Relaxed structures from a DFT study of Zr on Hf's site next to interstitial O in HfO2 (P21/c)

They can include metastable forms, forms that only their symmetry keeps from distorting, and reference structures, such as a clean host or a free molecule. Many lattices were held, and may come from another functional. Learned potentials proposed many of the starting structures, and made any amorphous part.

A supercell with the defect (31 Hf, 65 O and 1 Zr atoms, charge +2), relaxed in r2SCAN:
97
Lattice="1.7293 0 -10.4475 9.3624 0 5.2101 -5.1136 -10.3633 0.0068" pbc="T T T"
O -1.31 -8.481 -9.475
Hf 0.362 -2.416 -9.374
Hf -2.572 -10.26 -8.855
O -0.935 -6.216 -8.718
O 4.364 -0.783 -8.711
O -1.261 -7.573 -8.28
O 1.12 -9.05 -7.964
O 1.023 -3.858 -7.943
O 1.489 -6.508 -7.768
O 1.539 -1.345 -7.728
O -1.787 -9.555 -6.987
O 3.331 -4.329 -7.012
Hf 5.062 -5.387 -6.771
Hf 5.098 -0.208 -6.766
Zr -0.012 -5.343 -6.667
Hf 2.2 -7.999 -6.314
Hf 2.196 -2.796 -6.29
Hf 7.289 -2.821 -6.336
O 3.924 -6.929 -6.055
O 3.916 -1.726 -6.064
O -1.225 -6.856 -6.003
O 0.616 -9.102 -5.357
O 5.848 -9.114 -5.307
O 0.624 -3.917 -5.307
O 5.679 -3.905 -5.339
O 1.128 -6.436 -5.114
O 6.211 -6.424 -5.131
O 6.224 -1.26 -5.135
O 1.115 -1.245 -5.103
O 8.047 -3.571 -4.454
O -2.198 -8.618 -4.391
O 2.934 -8.645 -4.421
O 2.912 -3.422 -4.398
Hf -0.455 -7.561 -4.13
Hf 4.64 -7.559 -4.139
Hf -0.445 -2.372 -4.118
Hf 4.624 -2.327 -4.147
Hf 1.757 -10.166 -3.715
Hf -3.376 -10.129 -3.678
Hf 1.768 -4.967 -3.68
Hf 6.689 -4.897 -3.728
O -1.635 -6.054 -3.411
O 3.493 -6.028 -3.44
O 8.59 -0.894 -3.43
O 3.472 -0.817 -3.424
O 0.198 -9.034 -2.734
O 5.293 -9.022 -2.722
O 0.188 -3.841 -2.712
O 5.245 -3.809 -2.722
O 0.683 -6.522 -2.518
O 5.763 -6.485 -2.504
O 0.695 -1.323 -2.481
O 5.791 -1.331 -2.522
O 7.607 -4.317 -1.881
O 2.506 -9.521 -1.816
O 2.477 -4.343 -1.776
O -2.632 -9.475 -1.701
Hf -0.888 -5.389 -1.546
Hf 4.213 -5.391 -1.507
Hf 4.219 -0.22 -1.539
Hf 9.327 -0.22 -1.522
Hf 1.373 -7.997 -1.143
Hf 6.424 -7.981 -1.083
Hf 1.326 -2.807 -1.085
Hf 6.446 -2.795 -1.094
O -2.027 -6.918 -0.759
O 3.075 -6.937 -0.841
O 3.066 -1.745 -0.834
O 8.17 -1.73 -0.81
O -0.216 -9.105 -0.129
O 4.859 -9.106 -0.107
O -0.246 -3.942 -0.102
O 4.875 -3.912 -0.112
O 0.335 -6.418 0.082
O 5.353 -6.433 0.106
O 0.215 -1.29 0.127
O 5.376 -1.246 0.091
O 2.049 -8.626 0.805
O 7.203 -3.467 0.779
O 2.057 -3.408 0.835
Hf -1.042 -7.605 1.015
Hf 3.78 -7.556 1.073
Hf 3.803 -2.363 1.069
Hf 0.945 -10.186 1.536
Hf 6.013 -4.954 1.505
Hf 0.909 -4.924 1.522
O 2.616 -6.027 1.785
O 7.761 -0.871 1.816
O 4.431 -9.006 2.509
O 4.428 -3.849 2.495
O 4.925 -6.504 2.705
O 4.923 -1.348 2.698
O 1.66 -9.513 3.442
O 6.749 -4.318 3.393
Hf 8.49 -0.223 3.718
Hf 5.549 -7.909 4.074
O 7.279 -1.742 4.404

A supercell with the defect (31 Hf, 65 O and 1 Zr atoms, charge +2), relaxed in HSE06:
97
Lattice="1.7293 0 -10.4475 9.3624 0 5.2101 -5.1136 -10.3633 0.0068" pbc="T T T"
O -1.315 -8.447 -9.446
Hf -2.575 -10.267 -8.844
O -0.949 -6.253 -8.712
O 4.357 -0.793 -8.697
O -1.278 -7.577 -8.297
O 1.132 -9.049 -7.972
O 1.032 -3.861 -7.946
O 1.474 -6.504 -7.764
O 1.532 -1.342 -7.72
O -1.792 -9.563 -6.985
O 3.343 -4.313 -7.029
Hf 5.059 -5.388 -6.772
Hf 5.09 -0.21 -6.764
Zr -0.012 -5.345 -6.664
Hf 2.205 -8.002 -6.314
Hf 2.201 -2.798 -6.288
Hf 7.294 -2.821 -6.338
O 3.913 -6.912 -6.038
O -1.23 -6.84 -5.987
O 3.912 -1.72 -6.048
O 0.628 -9.1 -5.365
O 5.87 -9.117 -5.313
O 0.633 -3.919 -5.316
O 5.692 -3.905 -5.345
O 1.119 -6.435 -5.111
O 6.199 -6.425 -5.128
O 6.213 -1.26 -5.127
O 1.106 -1.249 -5.094
O 8.054 -3.581 -4.471
O 2.949 -8.664 -4.443
O -2.188 -8.628 -4.402
O 2.923 -3.438 -4.414
Hf 9.718 -2.418 -4.164
Hf -0.459 -7.557 -4.132
Hf 4.637 -7.558 -4.139
Hf -0.447 -2.372 -4.118
Hf 4.622 -2.328 -4.147
Hf 1.763 -10.166 -3.716
Hf -3.369 -10.128 -3.676
Hf 1.774 -4.967 -3.679
Hf 6.696 -4.896 -3.731
O -1.644 -6.067 -3.394
O 3.482 -6.048 -3.422
O 8.582 -0.91 -3.411
O 3.465 -0.831 -3.41
O 0.213 -9.035 -2.743
O 5.302 -9.023 -2.728
O 0.2 -3.842 -2.719
O 5.259 -3.812 -2.732
O 0.675 -6.519 -2.513
O 5.757 -6.482 -2.5
O 0.686 -1.32 -2.471
O 5.783 -1.33 -2.515
O 7.623 -4.305 -1.901
O 2.521 -9.502 -1.836
O 2.491 -4.326 -1.793
O -2.622 -9.461 -1.716
Hf -0.892 -5.389 -1.548
Hf 4.213 -5.393 -1.509
Hf 4.217 -0.22 -1.541
Hf 9.324 -0.219 -1.52
Hf 1.381 -7.997 -1.146
Hf 6.435 -7.983 -1.081
Hf 1.332 -2.808 -1.084
Hf 6.455 -2.797 -1.096
O 3.066 -6.921 -0.824
O 3.058 -1.729 -0.818
O 8.159 -1.711 -0.79
O -2.027 -6.911 -0.749
O -0.209 -9.098 -0.135
O 4.872 -9.104 -0.112
O -0.234 -3.942 -0.108
O 4.889 -3.91 -0.121
O 0.335 -6.42 0.089
O 5.343 -6.434 0.113
O 0.203 -1.293 0.137
O 5.369 -1.246 0.097
O 2.063 -8.646 0.785
O 7.217 -3.485 0.758
O 2.07 -3.423 0.819
Hf -1.033 -7.602 1.011
Hf 3.778 -7.556 1.071
Hf 3.803 -2.36 1.068
Hf 0.952 -10.187 1.538
Hf 6.019 -4.953 1.503
Hf 0.915 -4.921 1.522
O 2.606 -6.044 1.802
O 7.751 -0.891 1.837
O 4.444 -9.005 2.502
O 4.44 -3.851 2.487
O 4.917 -6.504 2.713
O 4.913 -1.347 2.705
O 1.674 -9.497 3.424
O 6.761 -4.301 3.376
Hf 8.488 -0.225 3.72
Hf 5.554 -7.906 4.07
O 7.269 -1.726 4.423

A supercell with the defect (31 Hf, 65 O and 1 Zr atoms, charge +2), relaxed in PBEsol:
97
Lattice="1.7293 0 -10.4475 9.3624 0 5.2101 -5.1136 -10.3633 0.0068" pbc="T T T"
O -1.31 -8.491 -9.484
Hf 0.363 -2.41 -9.373
Hf -2.571 -10.253 -8.856
O -0.942 -6.215 -8.71
O 4.361 -0.79 -8.705
O -1.247 -7.561 -8.269
O 1.121 -9.053 -7.96
O 1.022 -3.858 -7.939
O 1.484 -6.508 -7.765
O 1.538 -1.346 -7.73
O -1.781 -9.55 -6.993
O 3.334 -4.327 -7.016
Hf 5.064 -5.392 -6.771
Hf 5.101 -0.214 -6.765
Zr -0.005 -5.346 -6.668
Hf 2.197 -8.003 -6.315
Hf 2.193 -2.801 -6.292
Hf 7.287 -2.827 -6.336
O 3.92 -6.927 -6.052
O 3.91 -1.722 -6.06
O -1.225 -6.855 -6.009
O 0.617 -9.102 -5.354
O 5.844 -9.115 -5.307
O 0.623 -3.92 -5.307
O 5.676 -3.902 -5.341
O 1.125 -6.435 -5.116
O 6.209 -6.421 -5.133
O 6.223 -1.259 -5.137
O 1.114 -1.244 -5.105
O 8.046 -3.569 -4.453
O -2.194 -8.619 -4.396
O 2.935 -8.644 -4.423
O 2.914 -3.424 -4.401
Hf -0.452 -7.557 -4.131
Hf 4.641 -7.554 -4.139
Hf -0.442 -2.367 -4.118
Hf 4.625 -2.322 -4.147
Hf 1.754 -10.16 -3.715
Hf -3.378 -10.123 -3.678
Hf 1.765 -4.962 -3.681
Hf 6.685 -4.892 -3.729
O -1.637 -6.056 -3.411
O 3.491 -6.028 -3.438
O 8.588 -0.892 -3.429
O 3.469 -0.817 -3.421
O 0.198 -9.032 -2.733
O 5.294 -9.021 -2.72
O 0.188 -3.84 -2.71
O 5.244 -3.807 -2.719
O 0.682 -6.522 -2.519
O 5.765 -6.486 -2.508
O 0.695 -1.323 -2.483
O 5.791 -1.331 -2.523
O 7.612 -4.319 -1.882
O 2.508 -9.52 -1.817
O 2.48 -4.341 -1.779
O -2.627 -9.471 -1.707
Hf -0.886 -5.396 -1.543
Hf 4.215 -5.396 -1.507
Hf 4.221 -0.226 -1.538
Hf 9.329 -0.224 -1.523
Hf 1.37 -8.001 -1.141
Hf 6.422 -7.985 -1.086
Hf 1.323 -2.812 -1.085
Hf 6.446 -2.802 -1.095
O -2.033 -6.916 -0.753
O 3.072 -6.936 -0.838
O 3.061 -1.743 -0.831
O 8.168 -1.729 -0.808
O -0.215 -9.108 -0.127
O 4.861 -9.106 -0.106
O -0.247 -3.942 -0.1
O 4.876 -3.914 -0.111
O 0.333 -6.418 0.081
O 5.353 -6.433 0.104
O 0.215 -1.289 0.125
O 5.375 -1.247 0.089
O 2.052 -8.626 0.804
O 7.205 -3.467 0.777
O 2.06 -3.413 0.831
Hf -1.048 -7.608 1.017
Hf 3.783 -7.551 1.075
Hf 3.805 -2.36 1.07
Hf 0.943 -10.182 1.535
Hf 0.905 -4.922 1.521
Hf 6.012 -4.95 1.504
O 2.612 -6.03 1.787
O 7.759 -0.872 1.819
O 4.431 -9.006 2.51
O 4.429 -3.85 2.496
O 4.924 -6.506 2.703
O 4.923 -1.351 2.697
O 1.662 -9.513 3.44
O 6.751 -4.318 3.393
Hf 8.491 -0.228 3.718
Hf 5.545 -7.915 4.077
O 7.276 -1.741 4.407

A supercell with the defect (31 Hf, 65 O and 1 Zr atoms, charge +2), relaxed in RPBE:
97
Lattice="1.7293 0 -10.4475 9.3624 0 5.2101 -5.1136 -10.3633 0.0068" pbc="T T T"
O -1.297 -8.498 -9.492
Hf 0.366 -2.415 -9.375
Hf -2.568 -10.255 -8.86
O -0.916 -6.192 -8.739
O 4.384 -0.752 -8.742
O -1.249 -7.557 -8.28
O 1.11 -9.047 -7.954
O 1.001 -3.86 -7.933
O 1.503 -6.506 -7.771
O 1.551 -1.356 -7.738
O -1.798 -9.567 -6.965
O 3.306 -4.367 -6.975
Hf 5.066 -5.388 -6.769
Hf 5.102 -0.207 -6.77
Zr -0.01 -5.347 -6.667
Hf 2.196 -7.996 -6.315
Hf 2.189 -2.799 -6.291
Hf 7.286 -2.823 -6.335
O 3.95 -6.968 -6.091
O 3.932 -1.753 -6.098
O -1.219 -6.869 -6.018
O 0.599 -9.104 -5.349
O 5.828 -9.112 -5.295
O 0.606 -3.926 -5.299
O 5.659 -3.906 -5.331
O 1.139 -6.433 -5.126
O 6.227 -6.42 -5.136
O 6.238 -1.257 -5.145
O 1.129 -1.242 -5.114
O -2.22 -8.589 -4.359
O 2.906 -8.604 -4.383
O 8.031 -3.55 -4.423
O 2.886 -3.387 -4.365
Hf -0.453 -7.562 -4.13
Hf 4.641 -7.56 -4.139
Hf -0.441 -2.371 -4.119
Hf 4.624 -2.326 -4.149
Hf 1.751 -10.165 -3.717
Hf -3.382 -10.131 -3.676
Hf 1.764 -4.967 -3.682
Hf 6.68 -4.897 -3.721
O 3.518 -5.986 -3.48
O 8.611 -0.858 -3.468
O 3.491 -0.785 -3.457
O -1.615 -6.022 -3.441
O 0.182 -9.032 -2.726
O 5.279 -9.022 -2.712
O 0.173 -3.835 -2.704
O 5.227 -3.804 -2.709
O 0.698 -6.528 -2.529
O 5.767 -6.491 -2.507
O 0.71 -1.327 -2.489
O 5.806 -1.337 -2.532
O 2.48 -9.562 -1.779
O 7.591 -4.346 -1.849
O -2.65 -9.506 -1.675
O 2.449 -4.381 -1.74
Hf -0.885 -5.389 -1.547
Hf 4.211 -5.39 -1.506
Hf 4.221 -0.224 -1.542
Hf 9.331 -0.223 -1.526
Hf 1.371 -7.999 -1.144
Hf 6.412 -7.98 -1.076
Hf 1.321 -2.807 -1.083
Hf 6.443 -2.797 -1.093
O 3.102 -6.977 -0.877
O 3.085 -1.78 -0.867
O -2.011 -6.942 -0.786
O 8.195 -1.768 -0.847
O -0.221 -9.118 -0.126
O 4.842 -9.112 -0.096
O -0.262 -3.946 -0.092
O 4.859 -3.918 -0.101
O 0.35 -6.411 0.07
O 5.363 -6.428 0.101
O 0.23 -1.283 0.116
O 5.389 -1.245 0.082
O 2.019 -8.582 0.845
O 7.178 -3.428 0.816
O 2.031 -3.371 0.872
Hf -1.034 -7.607 1.011
Hf 3.78 -7.555 1.077
Hf 3.804 -2.364 1.07
Hf 0.941 -10.187 1.535
Hf 6.008 -4.953 1.508
Hf 0.903 -4.924 1.525
O 2.638 -5.99 1.751
O 7.791 -0.827 1.778
O 4.414 -9.002 2.52
O 4.411 -3.844 2.506
O 4.937 -6.506 2.695
O 4.938 -1.352 2.689
O 6.725 -4.352 3.427
O 1.634 -9.551 3.481
Hf 8.492 -0.22 3.719
Hf 5.549 -7.914 4.075
O 7.301 -1.776 4.369
